Relaxed structures from a DFT study of the aqueous equilibrium [WO2(C2H4NO2)(OH)(H2O)] ⇌ [WO2(C2H4NO2)(OH)2]⁻ + H⁺; ligand, in any protonation state: glycinate

They can include metastable forms and fragments. Learned potentials proposed many of the starting structures.

A dissolved species (2 C, 7 H, 1 N, 6 O and 1 W atoms, singlet), relaxed in B3LYP-D4 in a continuum of water:
17
pbc="F F F"
W -1.784 -1.76 -1.327
N 2.084 1.739 1.097
C 0.954 0.806 1.332
C 0.375 0.296 0.022
O 0.877 0.662 -1.058
O -0.614 -0.496 0.154
H 2.477 2.072 1.989
H 2.846 1.29 0.569
H 0.18 1.333 1.905
H 1.319 -0.04 1.93
O -3.064 -1.336 0.052
O -0.88 -0.623 -2.558
O -0.788 -3.118 -0.893
O -2.954 -2.396 -2.445
H -0.135 -0.085 -2.166
H -2.685 -0.91 0.839
H 1.791 2.567 0.559

A dissolved species (2 C, 9 H, 1 N, 7 O and 1 W atoms, singlet), relaxed in B3LYP-D4 in a continuum of water:
20
pbc="F F F"
W 0.11 -0.068 -2.311
N 0.115 -0.809 2.524
C -0.09 0.642 2.286
C -0.1 0.977 0.801
O 0.105 0.01 0.002
O -0.302 2.166 0.48
H -0.633 -1.373 2.097
H 0.129 -1.02 3.531
H 0.72 1.193 2.783
H -1.046 0.937 2.74
O -1.847 -0.031 -2.052
O -0.037 -1.953 -1.866
O 0.255 -0.204 -4.023
O 2.017 -0.107 -1.936
O -0.015 1.821 -2.132
H 1.004 -1.138 2.123
H -2.262 -0.89 -1.883
H -0.252 -2.202 -0.954
H 2.294 -0.108 -1.007
H -0.165 2.157 -1.203

A dissolved species (2 C, 5 H, 1 N, 5 O and 1 W atoms, singlet), relaxed in B3LYP-D4 in a continuum of water:
14
pbc="F F F"
W 1.121 -0.484 -1.016
N -0.343 0.862 0.087
C -1.184 0.177 1.086
C -1.066 -1.322 0.894
O -0.134 -1.673 0.034
O -1.755 -2.129 1.493
H 0.176 1.639 0.511
H -0.922 1.286 -0.647
H -2.237 0.479 1.008
H -0.831 0.415 2.1
O 2.572 -1.115 -0.319
O 0.834 -1.241 -2.544
O 1.679 1.229 -1.644
H 2.09 1.875 -1.044

A dissolved species (2 C, 7 H, 1 N, 6 O and 1 W atoms, singlet), relaxed in B3LYP-D4 in a continuum of water:
17
pbc="F F F"
W -1.891 -1.607 -1.385
N 2.179 1.565 1.171
C 0.955 0.748 1.363
C 0.425 0.221 0.038
O 1.02 0.503 -1.02
O -0.628 -0.487 0.135
H 2.006 2.37 0.552
H 2.521 1.931 2.07
H 0.192 1.372 1.846
H 1.196 -0.091 2.029
O -3.167 -0.96 -0.092
O -0.774 -0.641 -2.585
O -1.127 -3.081 -0.864
O -3.079 -2.104 -2.554
H 0.005 -0.18 -2.163
H -2.774 -0.576 0.709
H 2.942 1.017 0.748

A dissolved species (2 C, 7 H, 1 N, 6 O and 1 W atoms, singlet), relaxed in B3LYP-D4 in a continuum of water:
17
pbc="F F F"
W 0.944 -1.092 0.02
N -0.119 1.019 0.364
C -1.389 1.09 -0.374
C -1.421 0.057 -1.49
O -0.51 -0.881 -1.412
O -2.264 0.089 -2.378
H 0.508 1.769 0.06
H -0.274 1.177 1.363
H -2.225 0.85 0.3
H -1.576 2.087 -0.797
O 2.118 -0.07 -1.063
O 1.399 -2.666 -0.521
O -0.416 -1.639 1.241
O 2.08 -0.671 1.511
H 2.268 0.888 -1.087
H -0.909 -1.082 1.863
H 1.786 -0.926 2.4

A dissolved species (2 C, 7 H, 1 N, 6 O and 1 W atoms, singlet), relaxed in B3LYP-D4 in a continuum of water:
17
pbc="F F F"
W 1.01 -0.031 1.147
N 0.099 0.238 -1.056
C -1.333 -0.109 -1.088
C -1.892 -0.318 0.313
O -1.015 -0.328 1.282
O -3.091 -0.488 0.504
H 0.618 -0.333 -1.726
H 0.236 1.209 -1.349
H -1.933 0.661 -1.593
H -1.485 -1.053 -1.635
O 2.688 0.356 0.366
O 1.464 -0.275 2.792
O 0.505 1.81 1.278
O 1.024 -1.866 0.608
H 2.84 0.565 -0.571
H -0.215 2.252 0.802
H 0.481 -2.288 -0.075

A dissolved species (2 C, 9 H, 1 N, 7 O and 1 W atoms, singlet), relaxed in B3LYP-D4 in a continuum of water:
20
pbc="F F F"
W 0.604 1.47 1.732
N -1.12 -0.34 -2.382
C -1.313 -1.387 -1.347
C -0.819 -0.935 0.02
O -0.336 0.243 0.081
O -0.919 -1.738 0.966
H -0.128 -0.085 -2.483
H -1.455 -0.665 -3.299
H -2.383 -1.629 -1.291
H -0.764 -2.287 -1.656
O 2.368 -0.067 1.141
O 1.344 2.257 0.106
O 1.722 2.212 2.842
O -0.857 2.408 1.91
O 0.171 -0.092 2.774
H 2.67 0.015 0.222
H -1.63 0.523 -2.149
H -0.267 -0.829 2.277
H 2.143 -1.004 1.262
H 0.967 1.931 -0.726

A dissolved species (2 C, 7 H, 1 N, 6 O and 1 W atoms, singlet), relaxed in B3LYP-D4 in a continuum of water:
17
pbc="F F F"
W -2.378 -1.008 0.125
N 1.726 1.491 0.696
C 2.012 0.393 -0.262
C 0.78 -0.454 -0.543
O -0.292 -0.115 0.056
O 0.901 -1.408 -1.335
H 1 2.128 0.339
H 2.571 2.05 0.876
H 2.805 -0.239 0.16
H 2.375 0.836 -1.199
O -2.662 0.89 0.318
O -1.966 -1.76 1.639
O -4.053 -1.399 -0.132
O -1.675 -2.007 -1.334
H 1.392 1.129 1.601
H -1.853 1.411 0.449
H -0.685 -1.94 -1.454

A dissolved species (2 C, 9 H, 1 N, 7 O and 1 W atoms, singlet), relaxed in B3LYP-D4 in a continuum of water:
20
pbc="F F F"
W -1.035 1.395 0.969
N 0.445 -1.254 -1.464
C 0.486 -2.204 -0.327
C 0.526 -1.486 1.02
O 0.447 -0.203 0.994
O 0.641 -2.168 2.041
H -0.356 -0.576 -1.336
H 0.323 -1.752 -2.355
H -0.418 -2.828 -0.366
H 1.364 -2.856 -0.427
O 0.307 2.238 2.102
O -2.035 0.566 2.124
O -1.918 2.849 0.624
O 0.588 2.192 -0.625
O -1.55 0.414 -0.684
H 1.311 -0.706 -1.531
H 0.97 1.64 2.481
H 0.457 1.839 -1.521
H 1.503 1.966 -0.392
H -2.058 0.931 -1.327

A dissolved species (2 C, 7 H, 1 N, 6 O and 1 W atoms, singlet), relaxed in B3LYP-D4 in a continuum of water:
17
pbc="F F F"
W -0.43 0.675 -1.29
N 0.325 -1.054 0.103
C -0.506 -1.174 1.312
C -1.273 0.115 1.552
O -1.863 0.341 2.598
O -1.279 0.953 0.541
H 0.32 -1.93 -0.426
H 1.301 -0.88 0.357
H -1.255 -1.968 1.171
H 0.084 -1.42 2.205
O 1.323 1.702 -0.074
O -0.804 2.285 -1.841
O 1.092 0.223 -2.355
O -1.649 -0.351 -1.958
H 2.202 1.292 -0.13
H 1.172 1.885 0.869
H 1.239 -0.695 -2.633

A dissolved species with 12 outer waters (2 C, 33 H, 1 N, 19 O and 1 W atoms, singlet), relaxed in B3LYP-D4 in a continuum of water:
56
pbc="F F F"
W 0.296 0.878 1.213
N -1.341 -1.577 -2.364
C -2.39 -1.757 -1.337
C -2.024 -1.055 -0.037
O -0.875 -0.509 -0.013
O -2.851 -1.083 0.893
H -0.432 -1.964 -2.023
H -1.592 -2.06 -3.234
H -3.339 -1.353 -1.714
H -2.523 -2.83 -1.138
O 1.869 -0.514 0.236
O 0.509 1.738 -0.561
O 1.615 1.764 1.943
O -1.147 1.739 1.696
O 0.282 -0.562 2.494
H 2.455 -0.013 -0.371
H -1.232 -0.56 -2.569
H -0.4 -1.283 2.551
H 1.528 -1.282 -0.291
H -0.119 1.501 -1.285
O -1.381 -2.678 2.721
H -0.816 -3.241 2.146
H -2.081 -2.323 2.14
O 3.11 1.447 -1.317
H 3.234 1.304 -2.266
H 2.162 1.706 -1.198
O 0.977 -2.679 -1.148
H 0.824 -3.246 -0.346
H 1.658 -3.133 -1.667
O 2.313 -2.44 2.771
H 3.158 -2.085 2.406
H 1.684 -1.684 2.72
O -5.096 0.525 0.075
H -4.459 1.238 -0.149
H -4.507 -0.181 0.403
O -2.952 2.237 -0.459
H -2.378 2.04 0.312
H -2.857 3.214 -0.59
O 4.3 1.328 1.279
H 3.405 1.501 1.645
H 4.145 1.393 0.316
O 0.635 -3.925 1.233
H 0.798 -4.877 1.311
H 1.343 -3.48 1.774
O 0.271 4.46 -0.41
H 0.859 4.824 -1.089
H 0.39 3.479 -0.467
O -2.402 4.903 -0.792
H -1.419 4.806 -0.709
H -2.551 5.211 -1.698
O 4.716 -1.355 1.841
H 4.99 -1.766 1.007
H 4.576 -0.401 1.617
O -1.415 1.239 -2.464
H -2.075 1.593 -1.809
H -1.452 1.83 -3.23

A dissolved species with 12 outer waters (2 C, 33 H, 1 N, 19 O and 1 W atoms, singlet), relaxed in B3LYP-D4 in a continuum of water:
56
pbc="F F F"
W -1.126 1.07 0.788
N -3.328 -0.045 -3.081
C -3.112 -1.377 -2.47
C -2.372 -1.245 -1.146
O -1.935 -0.08 -0.895
O -2.245 -2.247 -0.415
H -2.419 0.435 -3.278
H -3.851 -0.126 -3.96
H -4.082 -1.863 -2.305
H -2.521 -2.001 -3.155
O 0.703 -0.108 0.076
O -0.518 2.169 -0.693
O -0.154 1.807 2.043
O -2.715 1.783 1.012
O -1.423 -0.621 1.713
H 0.934 0.033 -0.881
H -3.863 0.575 -2.425
H -1.734 -1.366 1.154
H 0.646 -1.096 0.162
H -0.724 1.92 -1.625
O 0.053 -1.61 3.793
H 0.454 -0.882 4.323
H -0.465 -1.18 3.072
O 1.775 -2.727 -2.416
H 1.326 -2.862 -1.547
H 1.29 -3.284 -3.042
O 1.327 -0.028 -2.556
H 1.551 -0.987 -2.637
H 2.164 0.494 -2.621
O 0.512 -2.803 0.024
H 0.771 -3.176 0.906
H -0.464 -2.828 -0.03
O 3.452 1.67 -2.434
H 2.99 2.251 -1.772
H 3.592 2.232 -3.212
O 1.36 -3.565 2.483
H 0.929 -2.858 3.035
H 1.027 -4.404 2.836
O 2.087 3.11 -0.569
H 1.153 2.804 -0.644
H 2.377 2.751 0.296
O -0.856 1.319 -3.328
H -0.042 0.766 -3.189
H -0.651 1.917 -4.062
O -4.612 1.465 -1.058
H -3.957 1.6 -0.335
H -4.953 2.35 -1.258
O 2.583 1.821 1.929
H 1.6 1.766 2.018
H 2.839 0.954 1.579
O 1.054 0.395 5.416
H 1.23 0.046 6.303
H 1.88 0.877 5.161
O 3.26 1.815 4.595
H 4.097 1.341 4.707
H 3.103 1.832 3.618

A dissolved species with 12 outer waters (2 C, 31 H, 1 N, 18 O and 1 W atoms, singlet), relaxed in B3LYP-D4 in a continuum of water:
53
pbc="F F F"
W -0.312 1.26 -0.992
N -0.59 -0.777 0.126
C -1.017 -0.603 1.521
C -1.47 0.823 1.761
O -2.065 1.148 2.794
O -1.16 1.679 0.84
H -1.289 -1.312 -0.396
H 0.283 -1.312 0.08
H -1.825 -1.292 1.798
H -0.173 -0.785 2.203
O 1.511 1.081 0.375
O 0.19 2.912 -1.277
O 0.766 0.272 -2.175
O -1.871 1.11 -1.753
H 1.903 0.169 0.407
H 1.469 1.425 1.318
H 0.662 -0.727 -2.355
O -4.375 -1.92 0.939
H -3.953 -2.778 1.092
H -4.288 -1.441 1.8
O 0.671 -2.277 -2.528
H 1.17 -2.567 -1.746
H -0.254 -2.622 -2.4
O 3.841 2.29 -0.678
H 3.011 1.993 -0.246
H 4.493 2.334 0.038
O 3.538 -0.078 -2.117
H 2.591 0.128 -2.276
H 3.862 0.731 -1.657
O -3.566 -1.142 -1.588
H -3.045 -0.313 -1.603
H -3.816 -1.297 -0.647
O -0.035 0.91 4.78
H -0.87 0.883 4.271
H 0.178 -0.02 4.956
O -1.873 -3.15 -2.289
H -1.978 -3.834 -1.611
H -2.505 -2.427 -2.027
O 1.509 2.074 2.813
H 1.003 1.617 3.53
H 2.414 2.152 3.148
O -4.183 -0.583 3.351
H -3.968 -1.2 4.067
H -3.398 0.003 3.277
O 4.858 -0.608 -4.483
H 5.105 -1.543 -4.439
H 4.391 -0.433 -3.632
O 2.441 -1.434 0.05
H 3.061 -1.821 0.686
H 2.991 -1.129 -0.71
O -1.697 4.722 -2.295
H -1.02 4.108 -1.938
H -1.317 5.603 -2.163

A dissolved species with 12 outer waters (2 C, 31 H, 1 N, 18 O and 1 W atoms, singlet), relaxed in B3LYP-D4 in a continuum of water:
53
pbc="F F F"
W -1.01 -0.302 -0.863
N 0.463 -1.473 0.507
C 0.236 -1.199 1.929
C -1.152 -0.621 2.126
O -1.734 -0.657 3.208
O -1.671 -0.067 1.064
H 0.312 -2.467 0.321
H 1.444 -1.276 0.252
H 0.358 -2.092 2.556
H 0.948 -0.438 2.282
O 0.393 1.283 -0.121
O -2.01 0.995 -1.507
O 0.324 -0.549 -2.182
O -1.941 -1.75 -1.119
H 1.32 1.385 -0.455
H 0.347 1.677 0.797
H 0.731 -1.471 -2.301
O -2.374 2.857 2.575
H -2.562 3.045 1.617
H -2.598 3.676 3.043
O 0.27 2.327 2.309
H 0.754 3.165 2.359
H -0.68 2.566 2.473
O 2.872 1.573 -1.149
H 3.368 2.38 -0.946
H 2.604 1.634 -2.099
O 1.284 -2.971 -2.399
H 0.619 -3.52 -1.905
H 2.099 -3.026 -1.875
O 1.597 1.436 -3.531
H 1.141 0.64 -3.163
H 1.941 1.175 -4.399
O 3.299 -0.943 -0.091
H 3.252 -0.059 -0.519
H 3.648 -1.534 -0.775
O -0.272 -4.674 1.577
H 0.621 -4.375 1.808
H -0.862 -4.235 2.235
O -2.703 3.334 -0.074
H -1.887 3.848 -0.278
H -2.561 2.49 -0.551
O -0.748 -4.286 -1.129
H -1.301 -3.476 -1.134
H -0.593 -4.464 -0.17
O -0.282 4.539 -0.816
H 0.355 4.059 -0.264
H -0.318 4.018 -1.659
O -1.975 -3.55 3.472
H -1.892 -2.58 3.561
H -1.767 -3.9 4.351
O -0.67 3.004 -3.048
H -1.187 2.316 -2.579
H 0.15 2.536 -3.321

A dissolved species (2 C, 4 H, 1 N, 5 O and 1 W atoms, charge -1, singlet), relaxed in B3LYP-D4 in a continuum of water:
13
pbc="F F F"
W 1.351 -0.29 -1.118
N 0.129 0.938 0.497
C -0.984 0.158 1.045
C -1.421 -0.866 0.014
O -0.544 -1.101 -0.932
O -2.496 -1.449 0.08
H 0.758 1.26 1.236
H -0.221 1.779 0.03
H -1.842 0.777 1.344
H -0.643 -0.403 1.929
O 1.685 1.278 -1.85
O 1.68 -1.465 -2.402
O 2.55 -0.618 0.126

A dissolved species (2 C, 6 H, 1 N, 6 O and 1 W atoms, charge -1, singlet), relaxed in B3LYP-D4 in a continuum of water:
16
pbc="F F F"
W -0.582 -1.184 -0.775
N 1.027 0.063 0.479
C 0.379 1.12 1.265
C -1.092 0.798 1.492
O -1.596 -0.12 0.724
O -1.751 1.404 2.337
H 1.757 0.456 -0.12
H 1.49 -0.608 1.096
H 0.41 2.069 0.707
H 0.867 1.291 2.235
O 0.826 -1.728 -2.009
O -2.084 -1.727 -1.493
O -0.139 -2.467 0.348
O -0.572 0.577 -1.765
H 0.904 -1.156 -2.788
H 0.157 1.211 -1.732

A dissolved species (2 C, 8 H, 1 N, 7 O and 1 W atoms, charge -1, singlet), relaxed in B3LYP-D4 in a continuum of water:
19
pbc="F F F"
W -0.465 1.25 1.212
N 1.028 -0.35 0.225
C 0.604 -1.735 -0.047
C -0.306 -1.891 -1.269
O -0.787 -3.032 -1.458
O -0.487 -0.894 -2.036
H 1.425 0.044 -0.634
H 1.809 -0.386 0.886
H 1.483 -2.376 -0.23
H 0.084 -2.137 0.832
O 1.059 2.378 0.728
O 0.021 0.674 2.782
O -1.52 2.615 1.501
O -1.766 -0.159 0.898
O -0.861 1.455 -1.054
H 1.935 2.006 0.549
H -2.306 -0.137 0.094
H -0.273 2.108 -1.463
H -0.678 0.568 -1.514

A dissolved species (2 C, 8 H, 1 N, 7 O and 1 W atoms, charge -1, singlet), relaxed in B3LYP-D4 in a continuum of water:
19
pbc="F F F"
W 0.013 1.383 -0.926
N -0.387 -0.702 0.196
C -0.446 -0.729 1.671
C 0.907 -0.519 2.359
O 0.882 -0.419 3.609
O 1.957 -0.497 1.648
H 0.327 -1.367 -0.116
H -1.267 -1.08 -0.164
H -0.83 -1.701 2.024
H -1.145 0.043 2.02
O -1.859 1.074 -1.419
O -0.218 2.269 0.552
O 0.349 2.572 -2.163
O 1.804 0.738 -0.668
O 0.177 -0.267 -2.647
H -2.473 0.679 -0.783
H 1.942 0.219 0.178
H -0.628 -0.781 -2.824
H 0.894 -0.914 -2.547

A dissolved species (2 C, 6 H, 1 N, 6 O and 1 W atoms, charge -1, singlet), relaxed in B3LYP-D4 in a continuum of water:
16
pbc="F F F"
W -0.114 1.51 -0.59
N -1.122 -0.559 0.05
C -0.129 -1.589 0.39
C 1.227 -0.974 0.724
O 1.399 0.253 0.368
O 2.098 -1.659 1.274
H -1.734 -0.888 -0.698
H -1.722 -0.365 0.854
H 0.032 -2.246 -0.478
H -0.453 -2.224 1.227
O -0.529 1.894 1.292
O 1.027 2.813 -0.876
O 0.336 0.392 -2.139
O -1.66 2.04 -1.203
H 0.14 1.639 1.944
H 1.205 -0.036 -2.14

A dissolved species (2 C, 6 H, 1 N, 6 O and 1 W atoms, charge -1, singlet), relaxed in B3LYP-D4 in a continuum of water:
16
pbc="F F F"
W 0.222 -2.25 0.695
N -1.031 1.42 -0.5
C 0.411 1.765 -0.51
C 1.285 0.545 -0.81
O 0.702 -0.587 -0.873
O 2.501 0.744 -0.971
H -1.6 2.212 -0.18
H -1.193 0.591 0.14
H 0.676 2.151 0.485
H 0.594 2.555 -1.25
O -0.417 -3.281 1.975
O 1.923 -2.061 1.149
O 0.045 -3.25 -0.755
O -1.071 -0.774 1.056
H -1.362 1.161 -1.438
H -1.686 -0.941 1.786

A dissolved species (2 C, 6 H, 1 N, 6 O and 1 W atoms, charge -1, singlet), relaxed in B3LYP-D4 in a continuum of water:
16
pbc="F F F"
W -0.036 1.534 -0.558
N -1.017 -0.571 -0.043
C -0.105 -1.458 0.695
C 1.352 -1.057 0.486
O 1.555 0.115 -0.007
O 2.258 -1.834 0.816
H -1.258 -0.983 -0.947
H -1.899 -0.466 0.464
H -0.235 -2.515 0.421
H -0.304 -1.369 1.774
O -0.216 1.711 1.387
O 1.095 2.863 -0.707
O 0.248 0.618 -2.275
O -1.602 2.136 -1.048
H -0.883 1.201 1.869
H 1.047 0.072 -2.328

A dissolved species (2 C, 6 H, 1 N, 6 O and 1 W atoms, charge -1, singlet), relaxed in B3LYP-D4 in a continuum of water:
16
pbc="F F F"
W -0.65 -0.921 -1.178
N 1.14 -0.16 0.195
C 0.686 0.736 1.27
C -0.658 1.375 0.93
O -1.321 0.83 -0.029
O -1.063 2.343 1.588
H 1.679 -0.937 0.584
H 1.773 0.337 -0.435
H 0.532 0.151 2.19
H 1.417 1.524 1.498
O -2.24 -1.163 -1.875
O -1.067 -1.872 0.487
O 0.416 -2.094 -1.913
O 0.028 0.537 -2.312
H -0.357 -2.104 1.103
H -0.314 1.419 -2.102

A dissolved species (2 C, 6 H, 1 N, 6 O and 1 W atoms, charge -1, singlet), relaxed in B3LYP-D4 in a continuum of water:
16
pbc="F F F"
W -1.483 1.824 0.222
N 1.334 -0.882 -0.88
C 0.91 -1.603 0.344
C -0.568 -1.365 0.662
O -1.175 -0.478 -0.023
O -1.07 -2.049 1.569
H 1.052 0.138 -0.81
H 2.35 -0.942 -1.013
H 1.106 -2.677 0.223
H 1.514 -1.232 1.185
O 0.374 1.597 -0.472
O -1.854 1.409 1.903
O -2.868 1.527 -0.841
O -1.376 3.584 0.262
H 0.863 2.422 -0.61
H 0.89 -1.273 -1.72

A dissolved species (2 C, 8 H, 1 N, 7 O and 1 W atoms, charge -1, singlet), relaxed in B3LYP-D4 in a continuum of water:
19
pbc="F F F"
W -0.935 -0.169 1.854
N 1.45 0.15 -1.256
C 0.25 -0.311 -1.992
C -1.038 0.306 -1.443
O -2.058 0.209 -2.149
O -0.98 0.865 -0.3
H 2.287 -0.353 -1.573
H 1.348 0.006 -0.184
H 0.181 -1.403 -1.886
H 0.359 -0.072 -3.058
O -0.746 -1.822 0.802
O -0.635 1.729 2.243
O -2.685 -0.193 1.648
O 1.133 -0.172 1.35
O -0.723 -0.719 3.495
H 1.621 1.149 -1.415
H 0.175 -2.066 0.625
H 1.595 0.565 1.775
H -0.6 2.301 1.461

A dissolved species (2 C, 6 H, 1 N, 6 O and 1 W atoms, charge -1, singlet), relaxed in B3LYP-D4 in a continuum of water:
16
pbc="F F F"
W -1.327 0.641 0.593
N 0.999 0.19 0.412
C 1.325 -0.581 -0.798
C 0.112 -1.352 -1.311
O -1.033 -0.982 -0.854
O 0.264 -2.251 -2.149
H 1.257 -0.341 1.248
H 1.55 1.051 0.444
H 2.16 -1.278 -0.638
H 1.619 0.111 -1.602
O -0.878 1.764 -0.957
O -1.2 -0.912 1.802
O -1.011 1.827 1.836
O -3.056 0.63 0.307
H -0.033 2.236 -0.975
H -0.748 -0.754 2.644

A dissolved species (2 C, 6 H, 1 N, 6 O and 1 W atoms, charge -1, singlet), relaxed in B3LYP-D4 in a continuum of water:
16
pbc="F F F"
W 0.76 -1.404 -1.269
N -0.32 0.546 1.821
C -0.845 1.52 0.835
C 0.094 1.7 -0.36
O -0.071 2.711 -1.063
O 0.977 0.8 -0.563
H 0.556 0.875 2.245
H -0.993 0.396 2.582
H -1.019 2.484 1.33
H -1.809 1.141 0.463
O 2.5 -1.189 -1.527
O 0.698 -3.238 -1.883
O 0.149 -1.653 0.405
O -0.362 -0.666 -2.426
H -0.128 -0.391 1.346
H -0.188 -3.632 -1.94

A dissolved species (2 C, 8 H, 1 N, 7 O and 1 W atoms, charge -1, singlet), relaxed in B3LYP-D4 in a continuum of water:
19
pbc="F F F"
W -0.764 1.759 0.186
N 0.007 -1.767 1.146
C 0.202 -2.207 -0.255
C 0.672 -1.071 -1.168
O 0.727 0.105 -0.687
O 0.976 -1.387 -2.334
H -0.347 -2.535 1.728
H 0.886 -1.44 1.565
H -0.758 -2.588 -0.63
H 0.934 -3.026 -0.282
O -1.599 0.351 0.906
O 0.477 1.678 1.745
O -1.473 1.55 -1.643
O -1.779 3.106 0.609
O 0.75 2.834 -0.607
H -0.687 -0.958 1.172
H 1.54 2.335 -0.86
H 1.218 2.295 1.651
H -0.983 0.965 -2.24

A dissolved species with 12 outer waters (2 C, 30 H, 1 N, 18 O and 1 W atoms, charge -1, singlet), relaxed in B3LYP-D4 in a continuum of water:
52
pbc="F F F"
W -0.603 1.489 -0.795
N -1.258 -0.796 -0.641
C -0.113 -1.706 -0.524
C 1.132 -0.963 -0.076
O 1.079 0.312 -0.083
O 2.158 -1.595 0.255
H -1.805 -1.028 -1.474
H -1.88 -0.899 0.161
H 0.117 -2.15 -1.505
H -0.305 -2.535 0.173
O -1.043 1.46 1.087
O 0.361 2.96 -0.843
O 0.002 0.774 -2.529
O -2.212 1.902 -1.357
H -0.504 1.004 1.793
H 0.967 0.593 -2.683
O 2.758 -0.478 2.729
H 2.72 -0.941 1.863
H 3.266 -1.054 3.32
O -4.444 0.318 -0.858
H -4.303 -0.52 -1.325
H -3.682 0.882 -1.127
O -3.435 0.266 1.77
H -2.636 0.803 1.554
H -3.89 0.179 0.903
O 2.6 0.353 -3.126
H 2.708 -0.48 -3.609
H 3.18 0.266 -2.332
O -3.007 -2.981 5.024
H -2.654 -2.563 4.204
H -3.909 -3.248 4.794
O 3.116 2.822 -0.215
H 3.426 1.924 -0.46
H 2.168 2.849 -0.471
O -1.655 -1.03 -3.752
H -1.135 -1.818 -3.969
H -1.001 -0.395 -3.372
O -1.929 -1.772 2.777
H -1.727 -2.403 2.07
H -2.552 -1.111 2.371
O 4.045 0.199 -0.791
H 4.973 -0.08 -0.759
H 3.533 -0.482 -0.299
O 3.038 2.343 2.553
H 2.981 1.367 2.609
H 3.054 2.536 1.589
O 0.076 0.16 3.122
H -0.501 -0.632 3.055
H 1.003 -0.154 3.027
O -0.705 2.412 -4.654
H -0.46 1.839 -3.89
H -1.113 1.803 -5.287

A dissolved species with 12 outer waters (2 C, 30 H, 1 N, 18 O and 1 W atoms, charge -1, singlet), relaxed in B3LYP-D4 in a continuum of water:
52
pbc="F F F"
W -0.004 0.302 -0.716
N -1.035 -1.609 0.211
C -0.184 -2.251 1.222
C 1.281 -1.92 0.975
O 1.512 -1.001 0.113
O 2.183 -2.496 1.608
H -1.22 -2.268 -0.548
H -1.951 -1.373 0.616
H -0.311 -3.343 1.247
H -0.437 -1.864 2.22
O -0.144 0.833 1.15
O 1.214 1.495 -1.179
O 0.217 -0.893 -2.237
O -1.57 0.939 -1.205
H 0.692 0.928 1.688
H 1.136 -1.21 -2.437
O 2.828 -1.503 -2.782
H 3.275 -0.825 -2.216
H 3.101 -2.357 -2.413
O 2.106 1.25 2.54
H 2.237 2.196 2.288
H 2.857 0.751 2.15
O -3.73 -0.76 1.25
H -3.401 0.113 1.589
H -4.252 -1.146 1.968
O -2.261 3.392 -0.12
H -2.901 3.895 -0.646
H -2.107 2.558 -0.621
O -2.089 -2.235 -3.006
H -1.244 -1.763 -2.818
H -2.765 -1.723 -2.507
O -2.573 1.57 2.074
H -1.654 1.283 1.838
H -2.732 2.297 1.44
O 0.501 4.059 -0.323
H -0.467 3.949 -0.194
H 0.781 3.2 -0.709
O 4.099 -0.441 1.429
H 4.923 -0.614 1.908
H 3.564 -1.267 1.499
O 2.137 3.925 1.875
H 1.521 4.015 1.104
H 2.978 4.295 1.566
O 3.867 0.549 -1.222
H 4.012 0.196 -0.317
H 2.983 0.975 -1.175
O -3.847 -0.57 -1.551
H -3.979 -0.783 -0.603
H -3.099 0.066 -1.513
O -1.708 -4.527 -1.526
H -1.888 -3.729 -2.083
H -2.449 -4.56 -0.903
